Relaxed surfaces of TaW2Si6 (C222)

Miller indices refer to the conventional cell with roughly a = 4.7 Å, b = 8.1 Å, c = 6.6 Å. A slab's termination, or an adsorbate's site, needn't be the most stable one. Unless it was free, the lattice is the bulk crystal's, which may come from another functional.

A (001) slab with H added as an adsorbate (1 H, 36 Si, 6 Ta and 12 W atoms), relaxed in r2SCAN with the first 27 atoms held:
55
Lattice="-6.9535 4.0435 0 -0.0503 -8.0871 0 0 0 25.8188" pbc="T T F"
Si -2.389 -5.43 6.09
Si -6.966 -2.657 6.09
Si -2.313 -2.657 6.09
Si -4.69 -1.387 6.09
Si -0.038 -1.387 6.09
Si -4.614 1.387 6.09
W -4.678 -4.044 6.41
W -0.025 -4.044 6.41
W -2.326 0 6.41
Si -1.121 -7.431 8.379
Si -1.281 -4.7 8.379
Si -3.422 -3.387 8.379
Ta -5.828 -2.022 8.409
Ta -1.176 -2.022 8.409
Si -3.582 -0.656 8.379
Si -5.723 0.656 8.379
Ta -3.477 2.022 8.409
Si -5.883 3.387 8.379
W -1.201 -6.065 10.579
Si -3.491 -4.673 10.57
Si -5.864 -3.414 10.57
Si -1.212 -3.414 10.57
W -3.502 -2.022 10.579
Si -5.792 -0.63 10.57
Si -1.14 -0.63 10.57
Si -3.513 0.63 10.57
W -5.803 2.022 10.579
Si -0.065 -6.789 12.744
Si -2.335 -5.342 12.748
W -4.676 -4.052 12.742
W -0.026 -4.047 12.74
Si -2.374 -2.749 12.747
Si -4.632 -1.3 12.746
W -2.33 0.002 12.742
Si -4.671 1.294 12.748
Si -6.94 2.741 12.744
Si -5.905 -4.652 14.937
Si -1.259 -4.65 14.938
Ta -5.823 -2.026 14.892
Ta -1.181 -2.026 14.892
Si -5.745 0.598 14.938
Si -1.098 0.6 14.936
Ta -3.477 2.017 14.898
Si -3.457 -3.403 14.966
Si -3.546 -0.649 14.967
W -1.206 -6.07 16.904
W -5.796 2.016 16.904
W -3.501 -2.027 17.058
Si -3.538 -4.774 17.227
Si -5.844 -3.324 17.216
Si -1.137 -3.329 17.214
Si -5.865 -0.725 17.214
Si -1.158 -0.731 17.217
Si -3.464 0.722 17.226
H -3.503 -2.026 18.792

A (001) slab with H added as an adsorbate (1 H, 36 Si, 6 Ta and 12 W atoms), relaxed in r2SCAN with the first 27 atoms held:
55
Lattice="-6.9535 4.0435 0 -0.0503 -8.0871 0 0 0 25.8188" pbc="T T F"
Si -2.389 -5.43 6.09
Si -6.966 -2.657 6.09
Si -2.313 -2.657 6.09
Si -4.69 -1.387 6.09
Si -0.038 -1.387 6.09
Si -4.614 1.387 6.09
W -4.678 -4.044 6.41
W -0.025 -4.044 6.41
W -2.326 0 6.41
Si -1.121 -7.431 8.379
Si -1.281 -4.7 8.379
Si -3.422 -3.387 8.379
Ta -5.828 -2.022 8.409
Ta -1.176 -2.022 8.409
Si -3.582 -0.656 8.379
Si -5.723 0.656 8.379
Ta -3.477 2.022 8.409
Si -5.883 3.387 8.379
W -1.201 -6.065 10.579
Si -3.491 -4.673 10.57
Si -5.864 -3.414 10.57
Si -1.212 -3.414 10.57
W -3.502 -2.022 10.579
Si -5.792 -0.63 10.57
Si -1.14 -0.63 10.57
Si -3.513 0.63 10.57
W -5.803 2.022 10.579
Si -2.331 -5.345 12.748
W -4.676 -4.037 12.748
Si -2.372 -2.743 12.746
W -6.977 -0.003 12.744
W -2.327 -0.002 12.742
Si -4.666 1.302 12.74
Si -6.937 2.746 12.738
Si -0.065 -6.778 12.76
Si -4.638 -1.312 12.758
Si -5.902 -4.665 14.925
Si -1.258 -4.644 14.947
Ta -1.173 -2.015 14.893
Si -5.749 0.611 14.908
Ta -3.474 2.018 14.899
Si -3.456 -3.439 14.952
Ta -5.839 -2.019 14.957
Si -3.554 -0.605 14.951
Si -1.108 0.606 14.95
W -1.16 -6.062 16.933
W -3.499 -2.027 16.932
W -5.794 1.984 16.907
Si -3.474 -4.789 17.247
Si -5.742 -3.478 17.169
Si -1.184 -3.303 17.19
Si -5.741 -0.653 17.242
Si -1.16 -0.729 17.236
Si -3.417 0.714 17.218
H -6.823 -1.575 18.232

A (201) slab (24 Si, 4 Ta and 8 W atoms), relaxed in r2SCAN:
36
Lattice="8.0244 0 0 3.9928 6.9605 0 0 0 22.3078" pbc="T T F"
Si 7.853 0.715 7.472
Si 6.407 3.047 7.519
Si 4.85 1.105 7.669
Si 3.285 3.467 7.718
W 5.114 5.298 7.726
Ta 10.107 5.806 7.88
Si 2.196 0.517 8.131
Si 7.605 5.123 8.077
W 8.895 2.851 8.327
Si 5.15 3.753 9.644
W 6.459 1.427 9.727
Si 3.78 6.088 9.754
Ta 3.362 1.899 9.965
Si 10.009 4.323 10.048
Si 8.703 6.505 9.972
Si 0.886 1.301 10.448
Si 7.582 3.662 10.355
W 6.248 5.949 10.457
W 3.748 4.501 11.85
Si 10.448 6.839 11.86
Si 5.068 2.206 11.953
Si 3.287 0.43 12.26
Si 2.044 2.648 12.336
Ta 8.697 4.989 12.342
W 7.566 2.068 12.581
Si 4.856 6.711 12.554
Si 6.199 4.361 12.664
W 5.118 0.664 13.981
Si 3.79 2.913 14.231
Si 10.476 5.313 14.177
Ta 1.952 1.082 14.428
Si 8.645 3.303 14.639
W 4.877 5.16 14.582
Si 7.375 5.836 14.589
Si 7.489 0.504 14.836
Si 6.186 2.919 14.789

A (201) slab with H added as an adsorbate (1 H, 24 Si, 4 Ta and 8 W atoms), relaxed in r2SCAN with the first 18 atoms held:
37
Lattice="8.0244 0 0 3.9928 6.9605 0 0 0 22.3078" pbc="T T F"
Si 7.853 0.715 6.222
Si 6.407 3.047 6.269
Si 4.85 1.105 6.419
Si 3.285 3.467 6.468
W 5.114 5.298 6.476
Ta 10.107 5.806 6.63
Si 7.605 5.123 6.827
Si 2.196 0.517 6.881
W 8.895 2.851 7.077
Si 5.15 3.753 8.394
W 6.459 1.427 8.477
Si 3.78 6.088 8.504
Ta 3.362 1.899 8.715
Si 8.703 6.505 8.722
Si 10.009 4.323 8.798
Si 7.582 3.662 9.105
Si 0.886 1.301 9.198
W 6.248 5.949 9.207
W 3.751 4.506 10.622
Si 10.432 6.837 10.611
Si 5.061 2.211 10.713
Si 3.28 0.422 11.01
Si 2.035 2.646 11.082
Ta 8.688 4.983 11.088
W 7.569 2.068 11.317
Si 4.835 6.731 11.265
Si 6.199 4.367 11.454
W 5.106 0.653 12.735
Si 3.778 2.904 12.968
Si 10.454 5.304 12.955
Ta 1.932 1.049 13.166
Si 8.603 3.281 13.417
W 4.853 5.167 13.423
Si 7.373 5.821 13.375
Si 6.201 2.894 13.547
Si 7.466 0.52 13.568
H 4.885 4.608 15.068

A (201) slab with H added as an adsorbate (1 H, 24 Si, 4 Ta and 8 W atoms), relaxed in r2SCAN with the first 18 atoms held:
37
Lattice="8.0244 0 0 3.9928 6.9605 0 0 0 22.3078" pbc="T T F"
Si 7.853 0.715 6.222
Si 6.407 3.047 6.269
Si 4.85 1.105 6.419
Si 3.285 3.467 6.468
W 5.114 5.298 6.476
Ta 10.107 5.806 6.63
Si 7.605 5.123 6.827
Si 2.196 0.517 6.881
W 8.895 2.851 7.077
Si 5.15 3.753 8.394
W 6.459 1.427 8.477
Si 3.78 6.088 8.504
Ta 3.362 1.899 8.715
Si 8.703 6.505 8.722
Si 10.009 4.323 8.798
Si 7.582 3.662 9.105
Si 0.886 1.301 9.198
W 6.248 5.949 9.207
W 3.741 4.501 10.578
Si 10.447 6.847 10.608
Si 5.078 2.205 10.695
Si 3.279 0.426 11.023
Si 2.066 2.649 11.124
Ta 8.692 4.988 11.075
W 7.584 2.077 11.338
Si 4.836 6.693 11.309
Si 6.19 4.36 11.411
W 5.139 0.646 12.701
Si 10.467 5.277 12.917
Si 3.791 2.896 13.042
Ta 1.979 1.112 13.247
W 4.868 5.153 13.321
Si 7.384 5.806 13.337
Si 8.604 3.357 13.397
Si 6.171 2.895 13.546
Si 7.511 0.469 13.584
H 2.858 2.248 14.427
